Relaxed structures from a DFT study of Cl substituting for Al at the coincidence interface of Al3Sc(111) with two sheets of graphene

They can include metastable forms and reference structures, such as a clean host or a free molecule. Learned potentials proposed many of the starting structures, and made any amorphous part.

A periodic cell (Al53C64ClSc18), relaxed in r2SCAN+rVV10 with the first 44 atoms held:
136
Lattice="8.6554 4.9972 0 -8.6554 4.9972 0 0 0 22.6063" pbc="T T T"
C -0.731 1.244 16.466
C 2.155 1.244 16.472
C -2.894 2.493 16.453
C -0.009 2.493 16.47
C 1.433 2.492 16.475
C 4.319 2.493 16.47
C -5.058 3.741 16.466
C -2.172 3.741 16.467
C -0.73 3.742 16.472
C 2.155 3.742 16.477
C 3.598 3.743 16.466
C 6.482 3.743 16.467
C -7.221 4.992 16.475
C -4.337 4.991 16.477
C -2.893 4.991 16.479
C -0.01 4.992 16.477
C 1.433 4.992 16.479
C 4.319 4.992 16.453
C 5.761 4.992 16.453
C 8.646 4.992 16.477
C -5.058 6.242 16.475
C -2.172 6.242 16.477
C -0.73 6.241 16.475
C 2.155 6.242 16.467
C 3.598 6.241 16.453
C 6.482 6.241 16.453
C -2.894 7.49 16.472
C -0.008 7.489 16.477
C 1.434 7.49 16.472
C 4.319 7.49 16.453
C -0.73 8.739 16.479
C 2.155 8.739 16.47
Al -2.2 2.061 20.087
Al 0.738 2.064 20.078
Al -6.503 4.604 20.078
Al -0.728 4.604 20.079
Al 5.04 4.607 20.087
Al -5.081 7.057 20.078
Al -2.149 7.057 20.079
Al 0.686 7.061 20.079
Al 3.625 7.058 20.087
Sc -3.615 4.575 20.22
Sc 2.155 4.575 20.22
Sc 7.925 4.575 20.22
Al -0.735 1.257 2.295
Sc 2.147 1.257 2.283
Al -5.062 3.755 2.291
Al -2.176 3.755 2.295
Al 0.705 3.755 2.295
Al 3.587 3.761 2.282
Al 6.483 3.76 2.286
Al -3.617 6.252 2.286
Sc -0.733 6.251 2.292
Al 2.148 6.25 2.283
Sc 5.038 6.256 2.283
Al 0.703 8.756 2.287
Al -2.169 2.103 4.647
Al 3.588 2.098 4.625
Al -6.512 4.592 4.631
Sc -3.626 4.602 4.642
Sc 2.146 4.599 4.644
Al 5.033 4.604 4.635
Al 0.708 7.088 4.642
Al 3.604 7.088 4.649
Al 0.703 2.099 4.651
Al -0.739 4.584 4.661
Sc 7.917 4.587 4.656
Al -2.163 7.08 4.656
Sc 5.038 2.932 6.93
Al 0.708 0.419 6.989
Al -3.641 2.948 6.995
Al 2.173 2.947 6.991
Al -5.062 5.431 6.992
Al 0.708 5.42 7.046
Al 3.556 5.399 7.039
Al 6.493 5.436 7.04
Sc 2.14 7.925 6.962
Sc -0.733 2.941 7.052
Al -2.216 5.407 7.062
Al -0.744 7.951 7.074
Sc 2.168 1.262 9.304
Sc 5.049 6.292 9.316
Al -0.637 1.058 9.401
Al -5.135 3.792 9.41
Al 1.003 3.804 9.376
Sc -0.741 6.176 9.39
Al -3.649 6.275 9.423
Al 3.676 3.76 9.471
Al 2.178 6.263 9.508
Al -2.151 8.724 9.466
Al 0.693 8.704 9.534
Cl -1.958 2.793 10.344
C 0.04 0.076 13.178
C -2.122 1.326 13.218
C 0.761 1.326 13.173
C 2.204 1.326 13.15
C -4.287 2.576 13.18
C -1.401 2.575 13.245
C 0.039 2.575 13.205
C 2.926 2.576 13.154
C 4.368 2.575 13.16
C -6.451 3.824 13.162
C -3.565 3.825 13.197
C -2.124 3.824 13.229
C 0.762 3.824 13.178
C 2.204 3.825 13.161
C 5.09 3.824 13.165
C 6.532 3.825 13.173
C -5.729 5.073 13.156
C -4.287 5.074 13.173
C -1.403 5.073 13.191
C 0.041 5.074 13.177
C 2.926 5.074 13.16
C 4.368 5.074 13.165
C 7.254 5.074 13.189
C -3.566 6.323 13.17
C -2.124 6.324 13.175
C 0.762 6.323 13.168
C 2.205 6.323 13.163
C 5.091 6.323 13.183
C -1.402 7.572 13.17
C 0.04 7.572 13.169
C 2.926 7.573 13.165
C 0.762 8.822 13.166
Al 0.733 0.432 22.506
Al -3.615 2.888 22.511
Al 2.152 2.887 22.509
Al -5.082 5.428 22.509
Al -2.148 5.429 22.508
Al 0.689 5.429 22.509
Al 3.618 5.43 22.507
Al 6.462 5.427 22.51
Al -0.732 7.886 22.51
Sc -0.73 2.916 22.573
Sc 5.04 2.915 22.567
Sc 2.154 7.914 22.567

A periodic cell (Al53C64ClSc18), relaxed in r2SCAN+rVV10 with the first 44 atoms held:
136
Lattice="8.6554 4.9972 0 -8.6554 4.9972 0 0 0 22.6063" pbc="T T T"
C -0.731 1.244 16.466
C 2.155 1.244 16.472
C -2.894 2.493 16.453
C -0.009 2.493 16.47
C 1.433 2.492 16.475
C 4.319 2.493 16.47
C -5.058 3.741 16.466
C -2.172 3.741 16.467
C -0.73 3.742 16.472
C 2.155 3.742 16.477
C 3.598 3.743 16.466
C 6.482 3.743 16.467
C -7.221 4.992 16.475
C -4.337 4.991 16.477
C -2.893 4.991 16.479
C -0.01 4.992 16.477
C 1.433 4.992 16.479
C 4.319 4.992 16.453
C 5.761 4.992 16.453
C 8.646 4.992 16.477
C -5.058 6.242 16.475
C -2.172 6.242 16.477
C -0.73 6.241 16.475
C 2.155 6.242 16.467
C 3.598 6.241 16.453
C 6.482 6.241 16.453
C -2.894 7.49 16.472
C -0.008 7.489 16.477
C 1.434 7.49 16.472
C 4.319 7.49 16.453
C -0.73 8.739 16.479
C 2.155 8.739 16.47
Al -2.2 2.061 20.087
Al 0.738 2.064 20.078
Al -6.503 4.604 20.078
Al -0.728 4.604 20.079
Al 5.04 4.607 20.087
Al -5.081 7.057 20.078
Al -2.149 7.057 20.079
Al 0.686 7.061 20.079
Al 3.625 7.058 20.087
Sc -3.615 4.575 20.22
Sc 2.155 4.575 20.22
Sc 7.925 4.575 20.22
Al -0.735 1.246 2.283
Sc 2.151 1.252 2.283
Al 6.473 3.749 2.296
Al -5.066 3.752 2.291
Al -2.182 3.753 2.287
Al 0.711 3.752 2.288
Al 3.588 3.751 2.295
Al 2.149 6.244 2.289
Sc 5.034 6.245 2.286
Al -3.622 6.25 2.296
Sc -0.738 6.25 2.293
Al 0.699 8.749 2.284
Al -2.18 2.083 4.627
Al 0.713 2.081 4.636
Al 3.6 2.092 4.647
Sc -3.62 4.578 4.644
Al 5.032 4.579 4.65
Sc 7.916 4.58 4.644
Al 0.701 7.086 4.645
Al 3.585 7.08 4.634
Al -6.508 4.597 4.65
Al -0.741 4.602 4.655
Sc 2.139 4.585 4.657
Al -2.191 7.085 4.661
Sc -0.737 2.927 6.932
Al 0.657 0.407 7.042
Al -3.623 2.933 7
Al 2.157 2.94 7.043
Sc 5.036 2.923 7.05
Al -5.069 5.399 6.999
Al 3.57 5.429 6.996
Al 6.493 5.436 6.994
Sc 2.135 7.915 6.965
Al -2.218 5.402 7.062
Al 0.712 5.406 7.073
Al -0.751 7.931 7.051
Sc 2.167 1.264 9.318
Sc 5.027 6.28 9.31
Al -5.089 3.686 9.416
Al -2.198 3.737 9.418
Al 3.451 3.948 9.408
Al 6.647 3.999 9.377
Sc -0.824 6.301 9.399
Al -0.709 1.338 9.482
Al 0.681 3.801 9.463
Al 2.085 6.278 9.522
Al 0.707 8.783 9.502
Cl -4.369 6.946 10.357
C -2.963 2.454 13.149
C -0.799 6.2 13.148
C 0.644 6.201 13.149
C 4.97 6.201 13.142
C -0.799 1.204 13.16
C 0.643 1.204 13.177
C -1.52 2.453 13.155
C 1.365 2.453 13.19
C 2.807 2.452 13.22
C -5.127 3.702 13.18
C -3.685 3.702 13.175
C -0.799 3.701 13.158
C 0.643 3.702 13.168
C 3.528 3.701 13.197
C 4.971 3.701 13.189
C 5.692 4.95 13.155
C -7.29 4.952 13.182
C -5.848 4.952 13.204
C -2.964 4.951 13.191
C -1.522 4.95 13.16
C 1.365 4.951 13.164
C 2.807 4.951 13.168
C 7.135 4.952 13.158
C -5.127 6.2 13.239
C -3.684 6.2 13.231
C 3.527 6.2 13.152
C -2.964 7.449 13.205
C -1.522 7.451 13.163
C 1.365 7.451 13.158
C 2.807 7.451 13.16
C -0.799 8.701 13.16
C 0.643 8.7 13.163
Al 0.731 0.429 22.506
Al -3.618 2.885 22.511
Al 2.152 2.888 22.511
Al -5.082 5.427 22.508
Al -2.153 5.43 22.509
Al 0.688 5.426 22.51
Al 3.617 5.427 22.508
Al 6.459 5.424 22.509
Al -0.734 7.883 22.511
Sc -0.733 2.916 22.568
Sc 5.036 2.915 22.574
Sc 2.152 7.914 22.569

A slab (Al53C64ClSc18), relaxed in r2SCAN+rVV10 with the first 44 atoms held:
136
Lattice="8.6554 4.9972 0 -8.6554 4.9972 0 0 0 32.02" pbc="T T F"
C -2.894 2.493 9.842
C 4.319 4.992 9.841
C 5.761 4.992 9.842
C 3.598 6.241 9.842
C 6.482 6.241 9.841
C 4.319 7.49 9.841
C -0.731 1.244 9.855
C 2.155 1.244 9.86
C -0.009 2.493 9.859
C 1.433 2.492 9.864
C 4.319 2.493 9.859
C -5.058 3.741 9.855
C -2.172 3.741 9.856
C -0.73 3.742 9.86
C 2.155 3.742 9.866
C 3.598 3.743 9.855
C 6.482 3.743 9.856
C -7.221 4.992 9.864
C -4.337 4.991 9.866
C -2.893 4.991 9.867
C -0.01 4.992 9.865
C 1.433 4.992 9.867
C 8.646 4.992 9.866
C -5.058 6.242 9.864
C -2.172 6.242 9.865
C -0.73 6.241 9.863
C 2.155 6.242 9.856
C -2.894 7.49 9.86
C -0.008 7.489 9.865
C 1.434 7.49 9.86
C -0.73 8.739 9.867
C 2.155 8.739 9.859
Al -2.2 2.061 13.476
Al 0.738 2.064 13.467
Al -6.503 4.604 13.467
Al -0.728 4.604 13.467
Al 5.04 4.607 13.476
Al -5.081 7.057 13.467
Al -2.149 7.057 13.467
Al 0.686 7.061 13.467
Al 3.625 7.058 13.476
Sc -3.615 4.575 13.609
Sc 2.155 4.575 13.609
Sc 7.925 4.575 13.609
C 0.095 0.118 6.483
C -2.069 1.367 6.481
C 0.815 1.367 6.483
C 2.259 1.367 6.483
C -4.233 2.616 6.481
C -1.349 2.616 6.482
C 0.095 2.616 6.483
C 2.979 2.616 6.483
C 4.423 2.616 6.483
C -6.397 3.866 6.483
C -3.512 3.865 6.482
C -2.069 3.865 6.482
C 0.815 3.865 6.483
C 2.259 3.865 6.483
C 5.143 3.865 6.482
C 6.586 3.865 6.482
C -5.676 5.114 6.483
C -4.233 5.115 6.483
C -1.349 5.114 6.483
C 0.095 5.115 6.483
C 2.979 5.114 6.482
C 4.423 5.115 6.481
C 7.307 5.114 6.482
C -3.512 6.364 6.483
C -2.069 6.364 6.483
C 0.815 6.364 6.483
C 2.259 6.364 6.482
C 5.143 6.364 6.481
C -1.349 7.613 6.483
C 0.095 7.613 6.483
C 2.979 7.613 6.482
C 0.815 8.862 6.483
Al 0.735 0.434 15.904
Al -3.615 2.889 15.912
Al 2.152 2.89 15.91
Al -5.08 5.427 15.911
Al -2.15 5.429 15.908
Al 0.692 5.426 15.911
Al 3.62 5.429 15.907
Al 6.461 5.427 15.91
Al -0.732 7.884 15.909
Sc -0.731 2.918 15.976
Sc 5.039 2.915 15.973
Sc 2.155 7.914 15.97
Al -0.736 1.259 18.305
Sc 2.147 1.26 18.298
Al -5.063 3.755 18.311
Al -2.18 3.757 18.311
Al 0.706 3.758 18.313
Al 3.59 3.756 18.305
Al 6.475 3.753 18.306
Al 2.151 6.248 18.302
Al -3.618 6.252 18.31
Sc -0.735 6.253 18.305
Sc 5.038 6.251 18.306
Al 0.702 8.755 18.294
Al -6.512 4.594 20.648
Al -2.174 2.103 20.671
Al 0.709 2.096 20.677
Al 3.599 2.102 20.66
Sc -3.623 4.595 20.686
Al -0.734 4.589 20.677
Sc 2.153 4.597 20.677
Al 5.04 4.589 20.683
Sc 7.916 4.593 20.656
Al -2.169 7.084 20.689
Al 0.706 7.091 20.659
Al 3.606 7.083 20.677
Al 0.668 0.41 23.035
Al 2.177 2.96 23.041
Al -5.108 5.416 22.993
Al 6.485 5.451 23.047
Sc 2.128 7.917 22.974
Sc -0.738 2.947 23.061
Al -3.638 2.976 23.077
Al -2.207 5.405 23.095
Al 0.701 5.422 23.061
Al 3.57 5.409 23.095
Sc -3.594 7.905 23.057
Al -0.721 7.962 23.054
Sc 2.155 1.272 25.315
Al -0.664 1.182 25.415
Al -5.173 3.778 25.448
Al 0.888 3.814 25.395
Al 6.546 3.897 25.408
Sc -0.745 6.257 25.418
Sc 5.074 6.345 25.38
Al 3.638 3.778 25.547
Al -3.74 6.197 25.459
Al 2.195 6.269 25.524
Al 0.694 8.779 25.501
Cl -2.317 5.808 27.269

A slab (Al53C64ClSc18), relaxed in r2SCAN+rVV10 with the first 44 atoms held:
136
Lattice="8.6554 4.9972 0 -8.6554 4.9972 0 0 0 32.02" pbc="T T F"
C -2.894 2.493 9.842
C 4.319 4.992 9.841
C 5.761 4.992 9.842
C 3.598 6.241 9.842
C 6.482 6.241 9.841
C 4.319 7.49 9.841
C -0.731 1.244 9.855
C 2.155 1.244 9.86
C -0.009 2.493 9.859
C 1.433 2.492 9.864
C 4.319 2.493 9.859
C -5.058 3.741 9.855
C -2.172 3.741 9.856
C -0.73 3.742 9.86
C 2.155 3.742 9.866
C 3.598 3.743 9.855
C 6.482 3.743 9.856
C -7.221 4.992 9.864
C -4.337 4.991 9.866
C -2.893 4.991 9.867
C -0.01 4.992 9.865
C 1.433 4.992 9.867
C 8.646 4.992 9.866
C -5.058 6.242 9.864
C -2.172 6.242 9.865
C -0.73 6.241 9.863
C 2.155 6.242 9.856
C -2.894 7.49 9.86
C -0.008 7.489 9.865
C 1.434 7.49 9.86
C -0.73 8.739 9.867
C 2.155 8.739 9.859
Al -2.2 2.061 13.476
Al 0.738 2.064 13.467
Al -6.503 4.604 13.467
Al -0.728 4.604 13.467
Al 5.04 4.607 13.476
Al -5.081 7.057 13.467
Al -2.149 7.057 13.467
Al 0.686 7.061 13.467
Al 3.625 7.058 13.476
Sc -3.615 4.575 13.609
Sc 2.155 4.575 13.609
Sc 7.925 4.575 13.609
C 0.107 0.133 6.485
C -2.057 1.383 6.483
C 0.828 1.382 6.484
C 2.271 1.383 6.485
C -4.221 2.632 6.483
C -1.336 2.632 6.484
C 0.107 2.632 6.484
C 2.991 2.632 6.484
C 4.435 2.632 6.484
C -6.384 3.881 6.484
C -3.5 3.881 6.484
C -2.057 3.881 6.484
C 0.828 3.881 6.485
C 2.271 3.881 6.485
C 5.155 3.881 6.483
C 6.599 3.881 6.484
C -5.664 5.13 6.485
C -4.221 5.131 6.485
C -1.336 5.13 6.484
C 0.107 5.131 6.485
C 2.991 5.13 6.483
C 4.435 5.131 6.483
C 7.319 5.13 6.484
C -3.5 6.379 6.485
C -2.057 6.38 6.485
C 0.828 6.38 6.484
C 2.271 6.38 6.484
C 5.155 6.379 6.482
C -1.336 7.629 6.484
C 0.107 7.629 6.485
C 2.992 7.629 6.483
C 0.828 8.878 6.484
Al 0.732 0.43 15.906
Al -3.616 2.887 15.912
Al 2.151 2.888 15.909
Al -5.082 5.426 15.909
Al -2.15 5.427 15.908
Al 0.689 5.426 15.909
Al 3.616 5.427 15.909
Al 6.459 5.426 15.909
Al -0.733 7.885 15.91
Sc -0.731 2.915 15.978
Sc 5.037 2.914 15.971
Sc 2.154 7.912 15.97
Al -0.736 1.256 18.309
Sc 2.147 1.255 18.298
Al -5.059 3.754 18.304
Al -2.177 3.752 18.315
Al 0.707 3.756 18.316
Al 3.585 3.757 18.306
Al 6.479 3.755 18.304
Sc -0.737 6.248 18.305
Al 2.149 6.247 18.305
Al -3.619 6.253 18.307
Sc 5.037 6.251 18.304
Al 0.701 8.751 18.299
Al -6.509 4.592 20.645
Al -2.174 2.097 20.678
Al 0.698 2.093 20.67
Al 3.588 2.1 20.657
Sc -3.623 4.595 20.676
Al -0.74 4.587 20.687
Sc 2.139 4.599 20.692
Al 5.035 4.589 20.664
Sc 7.915 4.586 20.671
Al -2.171 7.081 20.686
Al 0.697 7.088 20.661
Al 3.606 7.085 20.669
Al 0.693 0.402 23.03
Al 2.161 2.936 23.017
Sc 5.021 2.944 23.002
Al -5.061 5.425 23.016
Sc 2.149 7.93 22.952
Sc -0.737 2.923 23.072
Al -3.617 2.971 23.068
Al -2.203 5.421 23.096
Al 0.704 5.41 23.13
Al 3.578 5.435 23.073
Al 6.492 5.424 23.063
Al -0.735 7.952 23.097
Sc 2.17 1.253 25.311
Al -0.652 1.097 25.389
Al 2.236 6.303 25.432
Sc 5.098 6.313 25.374
Al 0.855 3.737 25.496
Al -5.089 3.79 25.451
Al 3.581 3.802 25.521
Al 6.494 3.768 25.543
Sc -0.748 6.219 25.468
Al -3.666 6.307 25.452
Al 0.721 8.736 25.502
Cl -0.477 4.534 27.26
